Relaxed structures: R3c BiFeO3(11-20) on R-3c PrAlO3(10-14)

1 cell of BiFeO3(11-20) on 1 of PrAlO3(10-14), with [1-10-1] along [1-210]; the film is strained by −4.2% and −4.9% in the plane and +3.0% along its normal. The learned potential PET-MAD placed the film on the substrate, for up to three pairs of terminations. DFT then relaxed up to 6 Å on each side of the interface, with the rest of the substrate held and the rest of the film rigid, and the same atoms of each slab alone.

The interface (14 Al, 14 Bi, 14 Fe, 84 O and 14 Pr atoms), relaxed in r2SCAN+rVV10:
140
Lattice="5.3346 0 0 0 7.5216 0 0 0 51.2" pbc="T T F"
O 1.674 3.665 6.633
O 3.657 7.427 6.635
O 0.041 1.766 7.604
Pr 2.658 1.765 7.589
Pr 2.675 5.529 7.588
O 5.295 5.53 7.602
Al 0.211 3.655 7.727
Al 5.122 7.415 7.729
O 3.9 3.612 8.747
O 1.432 7.373 8.752
O 1.191 3.704 9.237
O 4.141 7.465 9.239
Pr 0.009 1.772 10.344
O 2.57 1.779 10.324
Al 2.672 3.659 10.329
O 2.765 5.539 10.325
Pr 5.324 5.533 10.344
Al 2.661 7.421 10.33
O 4.123 3.567 11.538
O 1.211 7.328 11.54
O 3.872 0.008 11.818
O 1.462 3.768 11.819
O 0.22 1.789 13.011
Pr 2.667 1.789 13.011
Al 0 3.67 13.011
Pr 2.667 5.55 13.011
O 5.114 5.55 13.011
Al 0 7.431 13.011
O 3.891 3.525 14.227
O 1.444 7.286 14.227
O 4.111 0.077 14.446
O 1.224 3.837 14.446
Pr 0 1.812 15.662
O 2.447 1.812 15.662
Al 2.667 3.692 15.662
Pr 0 5.573 15.662
O 2.888 5.573 15.662
Al 2.667 7.453 15.662
O 4.111 3.548 16.878
O 1.224 7.308 16.878
O 3.891 0.099 17.097
O 1.444 3.86 17.097
O 0.22 1.835 18.313
Pr 2.667 1.835 18.313
Al 0 3.715 18.313
Pr 2.667 5.596 18.313
O 5.114 5.596 18.313
Al 0 7.476 18.313
O 3.896 3.55 19.537
O 1.442 7.366 19.528
O 4.11 0.128 19.751
O 1.222 3.839 19.75
O 2.87 5.606 20.872
O 2.49 1.846 21.04
Pr 5.332 1.864 20.955
Al 2.669 3.746 20.967
Pr 5.325 5.606 20.97
Al 2.67 7.47 20.963
O 4.102 3.696 22.204
O 1.242 7.273 22.185
O 3.887 0.005 22.427
O 1.447 3.942 22.398
O 0.208 1.85 23.384
Al 0.034 0 23.63
Pr 2.657 1.855 23.591
Al 0.03 3.719 23.623
Pr 2.667 5.646 23.602
O 5.184 5.612 23.756
O 1.523 0.028 24.802
O 4.008 3.391 24.881
O 4.232 0.27 25.106
O 1.278 3.626 25.058
O 2.964 5.622 25.993
Bi 5.109 2.047 26.308
Fe 2.606 3.793 26.444
Bi 5.143 5.784 26.385
Fe 2.607 7.519 26.416
O 2.868 1.874 26.753
O 4.383 3.978 27.561
O 1.378 7.068 27.824
O 4.054 7.115 27.873
O 1.708 3.984 28.137
O 0.25 1.854 28.824
Fe 5.31 0.02 29.288
Bi 2.466 2.032 29.31
Fe 5.314 3.772 29.258
Bi 2.484 5.805 29.3
O 0.26 5.611 29.756
O 1.695 0.214 30.47
O 4.037 3.329 30.647
O 1.374 3.32 30.783
O 4.361 0.157 31.005
O 2.906 5.62 31.763
Fe 2.667 0.014 32.16
Bi 5.158 2.051 32.168
Fe 2.668 3.776 32.18
Bi 5.158 5.814 32.171
O 2.907 1.859 32.575
O 4.362 3.919 33.334
O 1.348 7.154 33.509
O 4.017 7.153 33.693
O 1.694 3.918 33.868
O 0.238 1.86 34.626
Fe 0.001 0.015 35.042
Bi 2.491 2.053 35.034
Fe 0 3.775 35.022
Bi 2.491 5.812 35.03
O 0.24 5.62 35.438
O 1.695 0.158 36.197
O 4.015 3.393 36.371
O 1.349 3.392 36.556
O 4.361 0.157 36.73
O 2.906 5.62 37.488
Fe 2.667 0.014 37.885
Bi 5.158 2.051 37.893
Fe 2.668 3.776 37.905
Bi 5.158 5.814 37.897
O 2.907 1.859 38.301
O 4.362 3.919 39.06
O 1.348 7.154 39.234
O 4.014 7.129 39.392
O 1.689 3.97 39.58
O 0.223 1.891 40.322
Bi 2.507 2.05 40.743
Fe 0 3.769 40.733
Bi 2.47 5.845 40.703
Fe 5.293 0.05 40.775
O 0.22 5.611 41.133
O 1.623 0.184 41.822
O 3.942 3.445 41.986
O 4.258 0.209 42.36
O 1.336 3.342 42.372
Fe 2.763 3.695 43.517
O 2.793 5.747 43.52
Bi 5.042 5.669 43.535
Fe 2.237 0.025 43.598
Bi 5.032 1.845 43.777
O 2.872 1.678 44.12
O 0.649 7.387 44.608
O 4.197 3.854 44.678

The strained slab of R3c BiFeO3(11-20) alone (14 Bi, 14 Fe and 42 O atoms), relaxed in r2SCAN+rVV10:
70
Lattice="5.3346 0 0 0 7.5216 0 0 0 33.6" pbc="T T F"
O 4.381 0.082 7.127
O 0.73 3.623 7.202
O 2.884 5.509 7.66
Bi 5.108 5.611 8.014
Bi 5.108 1.89 8.232
Fe 2.357 3.774 8.195
Fe 2.799 7.417 8.224
O 2.816 1.891 8.269
O 4.205 3.957 9.384
O 1.327 7.018 9.47
O 3.934 7.13 9.783
O 1.592 3.95 9.938
O 0.197 1.819 10.608
Fe 5.234 3.776 11.001
Bi 2.45 5.786 11.038
Bi 2.438 2.041 11.105
Fe 5.292 7.494 11.064
O 0.204 5.596 11.539
O 1.689 0.201 12.215
O 4 3.286 12.422
O 1.342 3.287 12.562
O 4.348 0.136 12.775
O 2.892 5.6 13.533
Bi 5.145 2.031 13.938
Fe 2.655 3.755 13.95
Bi 5.145 5.793 13.941
Fe 2.654 7.515 13.929
O 2.894 1.839 14.345
O 4.349 3.898 15.104
O 1.334 7.133 15.279
O 4.003 7.132 15.463
O 1.681 3.897 15.638
O 0.225 1.839 16.395
Bi 2.478 2.032 16.804
Fe 5.322 3.754 16.792
Bi 2.478 5.791 16.8
Fe 5.322 7.515 16.812
O 0.226 5.599 17.208
O 1.682 0.137 17.967
O 4.002 3.372 18.141
O 1.336 3.371 18.326
O 4.348 0.136 18.5
O 2.892 5.6 19.258
Bi 5.145 2.031 19.663
Fe 2.655 3.755 19.675
Bi 5.145 5.793 19.666
Fe 2.654 7.515 19.655
O 2.894 1.839 20.071
O 4.349 3.898 20.829
O 1.334 7.133 21.004
O 4.001 7.108 21.161
O 1.675 3.949 21.35
O 0.21 1.87 22.092
Fe 5.28 0.029 22.545
Bi 2.494 2.029 22.513
Fe 5.322 3.748 22.503
Bi 2.457 5.824 22.473
O 0.207 5.59 22.903
O 1.609 0.163 23.592
O 3.929 3.424 23.755
O 4.245 0.188 24.13
O 1.323 3.321 24.141
Fe 2.75 3.675 25.287
Bi 5.029 5.648 25.305
O 2.78 5.726 25.29
Fe 2.224 0.004 25.368
Bi 5.018 1.824 25.547
O 2.859 1.657 25.89
O 4.184 3.833 26.448
O 0.636 7.367 26.378

The interface (14 Al, 14 Bi, 14 Fe, 84 O and 14 Pr atoms), relaxed in r2SCAN+rVV10:
140
Lattice="5.3346 0 0 0 7.5216 0 0 0 51.2" pbc="T T F"
O 1.674 3.665 6.629
O 3.657 7.427 6.631
O 0.041 1.766 7.6
Pr 2.658 1.765 7.585
Pr 2.675 5.529 7.585
O 5.295 5.53 7.598
Al 0.211 3.655 7.724
Al 5.122 7.415 7.725
O 3.9 3.612 8.743
O 1.432 7.373 8.748
O 1.191 3.704 9.234
O 4.141 7.465 9.235
Pr 0.009 1.772 10.341
O 2.57 1.779 10.321
Al 2.672 3.659 10.325
O 2.765 5.539 10.321
Pr 5.324 5.533 10.341
Al 2.661 7.421 10.327
O 4.123 3.567 11.535
O 1.211 7.328 11.536
O 3.872 0.008 11.815
O 1.462 3.768 11.815
O 0.22 1.789 13.007
Pr 2.667 1.789 13.007
Al 0 3.67 13.007
Pr 2.667 5.55 13.007
O 5.114 5.55 13.007
Al 0 7.431 13.007
O 3.891 3.525 14.223
O 1.444 7.286 14.223
O 4.111 0.077 14.442
O 1.224 3.837 14.442
Pr 0 1.812 15.658
O 2.447 1.812 15.658
Al 2.667 3.692 15.658
Pr 0 5.573 15.658
O 2.888 5.573 15.658
Al 2.667 7.453 15.658
O 4.111 3.548 16.874
O 1.224 7.308 16.874
O 3.891 0.099 17.093
O 1.444 3.86 17.093
O 0.22 1.835 18.309
Pr 2.667 1.835 18.309
Al 0 3.715 18.309
Pr 2.667 5.596 18.309
O 5.114 5.596 18.309
Al 0 7.476 18.309
O 3.888 3.639 19.526
O 1.452 7.325 19.519
O 4.131 0.048 19.769
O 1.213 3.872 19.756
O 2.538 1.847 20.849
Pr 5.329 5.639 20.944
Pr 0.001 1.872 20.969
Al 2.665 3.708 20.961
Al 2.66 7.512 20.963
O 2.773 5.609 21.056
O 1.199 0.047 22.161
O 4.091 3.584 22.202
O 3.851 0.104 22.444
O 1.451 3.661 22.417
O 0.002 5.616 23.368
Pr 2.629 1.854 23.602
Al 0.004 3.751 23.624
Pr 2.656 5.618 23.584
Al 0.008 7.467 23.631
O 5.32 1.855 23.784
O 1.506 7.366 24.788
O 3.962 4.026 24.881
O 1.242 3.935 25.063
O 4.222 7.245 25.135
O 2.894 1.843 25.989
Bi 5.086 5.404 26.315
Bi 5.096 1.663 26.385
Fe 2.569 3.678 26.444
Fe 2.565 7.459 26.41
O 2.838 5.593 26.757
O 4.336 3.488 27.567
O 1.328 0.391 27.818
O 4.001 0.357 27.887
O 1.664 3.482 28.137
O 0.211 5.606 28.82
Bi 2.442 1.655 29.296
Fe 5.272 3.686 29.257
Bi 2.428 5.427 29.309
Fe 5.268 7.44 29.288
O 0.214 1.849 29.759
O 1.656 7.247 30.469
O 3.998 4.133 30.65
O 1.334 4.141 30.785
O 4.322 7.302 31.005
O 2.866 1.839 31.763
Bi 5.119 1.646 32.171
Fe 2.629 3.684 32.18
Bi 5.119 5.408 32.168
Fe 2.628 7.446 32.16
O 2.868 5.6 32.575
O 4.323 3.541 33.334
O 1.308 0.306 33.509
O 3.977 0.307 33.693
O 1.654 3.542 33.868
O 0.199 5.6 34.626
Bi 2.451 1.647 35.031
Fe 5.295 3.685 35.023
Bi 2.452 5.406 35.034
Fe 5.296 7.445 35.042
O 0.2 1.839 35.438
O 1.655 7.302 36.197
O 3.975 4.067 36.372
O 1.31 4.068 36.556
O 4.322 7.302 36.731
O 2.866 1.839 37.489
Bi 5.119 1.646 37.897
Fe 2.629 3.684 37.905
Bi 5.119 5.408 37.893
Fe 2.628 7.446 37.885
O 2.868 5.6 38.301
O 4.323 3.541 39.06
O 1.308 0.306 39.234
O 3.99 0.338 39.415
O 1.616 3.475 39.538
O 0.162 5.596 40.269
Bi 2.467 5.423 40.649
Bi 2.44 1.655 40.719
Fe 5.274 3.69 40.778
Fe 5.263 7.426 40.795
O 0.229 1.83 41.259
O 1.636 7.195 41.783
O 1.314 4.26 42.11
O 4.017 3.99 42.233
O 4.252 7.151 42.448
O 2.437 1.804 43.251
Fe 2.595 7.254 43.432
Fe 2.511 3.76 43.49
Bi 5.217 5.455 43.726
Bi 0.262 1.724 43.787
O 3.041 5.491 44.189
O 1.129 7.45 44.567
O 1.05 3.517 44.688

The strained slab of R3c BiFeO3(11-20) alone (14 Bi, 14 Fe and 42 O atoms), relaxed in r2SCAN+rVV10:
70
Lattice="5.3346 0 0 0 7.5216 0 0 0 33.6" pbc="T T F"
O 0.967 7.351 7.116
O 1.001 3.679 7.246
O 3.029 1.795 7.582
Bi 5.239 1.761 8.044
Bi 0.218 5.53 8.057
Fe 2.518 0.046 8.242
Fe 2.598 3.558 8.315
O 2.436 5.576 8.455
O 4.26 3.433 9.367
O 3.97 0.243 9.601
O 1.313 0.57 9.644
O 1.667 3.425 9.985
O 0.271 5.628 10.461
Fe 5.267 3.684 10.993
Fe 5.254 7.479 11.017
Bi 2.483 1.673 11.131
Bi 2.457 5.449 11.073
O 0.211 1.862 11.583
O 1.638 7.228 12.231
O 4.007 4.154 12.402
O 1.328 4.189 12.542
O 4.307 7.321 12.769
O 2.852 1.858 13.527
Bi 5.105 1.664 13.935
Fe 2.615 3.703 13.943
Bi 5.104 5.427 13.931
Fe 2.614 7.464 13.923
O 2.853 5.619 14.339
O 4.308 3.56 15.098
O 1.294 0.325 15.272
O 3.963 0.326 15.457
O 1.64 3.56 15.631
O 0.184 5.619 16.389
Bi 2.437 1.666 16.794
Fe 5.281 3.704 16.786
Bi 2.437 5.425 16.797
Fe 5.282 7.464 16.806
O 0.186 1.858 17.201
O 1.641 7.321 17.96
O 3.961 4.086 18.135
O 1.296 4.087 18.319
O 4.307 7.321 18.494
O 2.852 1.858 19.252
Fe 2.614 7.464 19.649
Bi 5.105 1.664 19.66
Fe 2.615 3.703 19.669
Bi 5.104 5.427 19.657
O 2.853 5.619 20.064
O 4.308 3.56 20.823
O 1.294 0.325 20.998
O 3.975 0.357 21.178
O 1.602 3.494 21.302
O 0.147 5.615 22.032
Bi 2.453 5.442 22.413
Bi 2.426 1.674 22.482
Fe 5.259 3.709 22.541
Fe 5.249 7.445 22.558
O 0.214 1.849 23.023
O 1.622 7.214 23.546
O 1.3 4.279 23.873
O 4.002 4.009 23.997
O 4.237 7.17 24.212
O 2.423 1.823 25.015
Fe 2.581 7.273 25.195
Fe 2.496 3.779 25.253
Bi 5.203 5.474 25.489
Bi 0.247 1.743 25.55
O 3.026 5.51 25.953
O 1.114 7.468 26.33
O 1.036 3.536 26.451

The interface (14 Al, 14 Bi, 14 Fe, 84 O and 14 Pr atoms), relaxed in r2SCAN+rVV10:
140
Lattice="5.3346 0 0 0 7.5216 0 0 0 51.2" pbc="T T F"
O 1.674 3.665 6.621
O 3.657 7.427 6.623
O 0.041 1.766 7.592
Pr 2.658 1.765 7.577
Pr 2.675 5.529 7.577
O 5.295 5.53 7.59
Al 0.211 3.655 7.716
Al 5.122 7.415 7.717
O 3.9 3.612 8.735
O 1.432 7.373 8.74
O 1.191 3.704 9.226
O 4.141 7.465 9.227
Pr 0.009 1.772 10.333
O 2.57 1.779 10.313
Al 2.672 3.659 10.317
O 2.765 5.539 10.313
Pr 5.324 5.533 10.333
Al 2.661 7.421 10.319
O 4.123 3.567 11.527
O 1.211 7.328 11.528
O 3.872 0.008 11.807
O 1.462 3.768 11.807
O 0.22 1.789 12.999
Pr 2.667 1.789 12.999
Al 0 3.67 12.999
Pr 2.667 5.55 12.999
O 5.114 5.55 12.999
Al 0 7.431 12.999
O 3.891 3.525 14.215
O 1.444 7.286 14.215
O 4.111 0.077 14.434
O 1.224 3.837 14.434
Pr 0 1.812 15.65
O 2.447 1.812 15.65
Al 2.667 3.692 15.65
Pr 0 5.573 15.65
O 2.888 5.573 15.65
Al 2.667 7.453 15.65
O 4.111 3.548 16.866
O 1.224 7.308 16.866
O 3.891 0.099 17.085
O 1.444 3.86 17.085
O 0.22 1.835 18.301
Pr 2.667 1.835 18.301
Al 0 3.715 18.301
Pr 2.667 5.596 18.301
O 5.114 5.596 18.301
Al 0 7.476 18.301
O 1.421 7.305 19.545
O 3.918 3.634 19.551
O 4.104 0.047 19.726
O 1.24 3.897 19.714
O 2.502 1.843 20.806
Pr 5.33 5.631 20.927
Pr 5.328 1.863 20.976
Al 2.647 3.701 20.954
Al 2.672 7.514 20.956
O 2.791 5.606 21.066
O 1.28 0.043 22.246
O 4.014 3.531 22.263
O 1.379 3.64 22.346
O 3.92 0.172 22.356
O 5.29 5.608 23.315
Pr 2.615 1.856 23.587
Al 0.002 3.75 23.629
Pr 2.634 5.607 23.585
Al 5.311 7.476 23.622
O 0.014 1.848 23.811
O 1.326 3.986 24.956
O 4.048 4.023 24.98
O 1.324 7.244 24.951
O 4.034 7.158 24.964
O 2.879 1.844 25.957
Bi 5.089 5.676 26.23
Fe 2.543 3.738 26.43
Fe 2.573 7.505 26.44
Bi 5.085 1.929 26.453
O 2.835 5.605 26.797
O 4.273 0.246 27.637
O 1.338 3.253 27.847
O 4.034 3.34 27.838
O 1.613 0.225 28.09
O 0.226 5.587 28.823
Bi 2.431 1.986 29.305
Fe 5.272 3.756 29.293
Bi 2.425 5.757 29.31
Fe 5.267 7.496 29.266
O 0.224 1.825 29.777
O 1.671 3.955 30.47
O 4.013 7.062 30.667
O 1.356 7.073 30.773
O 4.332 3.896 31.012
O 2.876 1.837 31.77
Bi 5.129 2.031 32.178
Fe 2.638 3.752 32.166
Bi 5.129 5.79 32.175
Fe 2.639 7.514 32.187
O 2.878 5.598 32.582
O 4.333 0.135 33.341
O 1.319 3.37 33.516
O 3.988 3.37 33.7
O 1.665 0.135 33.875
O 0.209 5.598 34.633
Bi 2.462 2.029 35.037
Fe 5.306 3.753 35.049
Bi 2.462 5.792 35.041
Fe 5.306 7.513 35.029
O 0.21 1.837 35.445
O 1.666 3.896 36.204
O 3.986 7.131 36.378
O 1.32 7.13 36.563
O 4.332 3.896 36.737
O 2.876 1.837 37.495
Bi 5.129 2.031 37.904
Fe 2.638 3.752 37.892
Bi 5.129 5.79 37.9
Fe 2.639 7.514 37.912
O 2.878 5.598 38.308
O 4.333 0.135 39.066
O 1.319 3.37 39.241
O 3.984 3.329 39.382
O 1.647 0.227 39.57
O 0.214 5.613 40.259
Bi 2.432 2.001 40.69
Fe 5.295 3.776 40.742
Fe 5.325 7.499 40.743
Bi 2.488 5.712 40.763
O 0.139 1.853 41.214
O 1.509 3.942 42.037
O 3.935 7.107 41.963
O 4.143 4.254 42.149
O 1.271 7.085 42.294
O 2.885 1.859 43.267
Fe 2.796 3.8 43.426
Fe 2.744 7.425 43.41
Bi 5.084 1.849 43.728
Bi 5.022 5.604 43.798
O 2.77 5.596 44.058
O 4.238 0.1 44.632
O 4.262 3.56 44.712

The strained slab of R3c BiFeO3(11-20) alone (14 Bi, 14 Fe and 42 O atoms), relaxed in r2SCAN+rVV10:
70
Lattice="5.3346 0 0 0 7.5216 0 0 0 33.6" pbc="T T F"
O 4.379 7.357 7.115
O 4.408 3.713 7.229
O 2.298 1.825 7.535
Bi 5.135 5.577 8.04
Bi 0.138 1.788 8.095
Fe 2.834 0.079 8.229
Fe 2.81 3.583 8.29
O 2.885 5.576 8.427
O 1.317 0.276 9.538
O 1.214 3.254 9.495
O 3.918 0.486 9.729
O 3.765 3.37 9.93
O 0.124 5.581 10.477
Bi 2.423 1.9 11.036
Fe 5.254 3.717 11.047
Bi 2.418 5.704 11.044
Fe 5.225 7.505 11.002
O 0.123 1.82 11.57
O 1.656 3.991 12.19
O 3.991 6.98 12.424
O 1.356 7.08 12.445
O 4.323 3.889 12.756
O 2.868 1.83 13.514
Bi 5.121 2.024 13.922
Fe 2.63 3.746 13.91
Bi 5.12 5.783 13.918
Fe 2.631 7.507 13.93
O 2.869 5.591 14.326
O 4.325 0.129 15.085
O 1.31 3.364 15.259
O 3.979 3.363 15.444
O 1.656 0.128 15.618
O 0.201 5.591 16.376
Bi 2.453 2.022 16.781
Fe 5.298 3.746 16.793
Bi 2.453 5.785 16.785
Fe 5.297 7.506 16.773
O 0.202 1.83 17.189
O 1.657 3.889 17.948
O 3.977 7.124 18.122
O 1.312 7.123 18.306
O 4.323 3.889 18.481
O 2.868 1.83 19.239
Bi 5.121 2.024 19.647
Fe 2.63 3.746 19.636
Bi 5.12 5.783 19.644
Fe 2.631 7.507 19.656
O 2.869 5.591 20.051
O 4.325 0.129 20.81
O 1.31 3.364 20.985
O 3.976 3.322 21.126
O 1.638 0.22 21.314
O 0.206 5.606 22.003
Bi 2.423 1.994 22.434
Fe 5.286 3.769 22.486
Bi 2.48 5.705 22.506
Fe 5.316 7.492 22.486
O 0.131 1.846 22.958
O 3.927 7.1 23.707
O 1.501 3.935 23.781
O 4.135 4.247 23.893
O 1.262 7.078 24.038
O 2.876 1.853 25.01
Fe 2.787 3.793 25.17
Fe 2.735 7.418 25.154
Bi 5.075 1.842 25.471
Bi 5.014 5.597 25.542
O 2.762 5.589 25.801
O 4.229 0.093 26.376
O 4.253 3.553 26.456
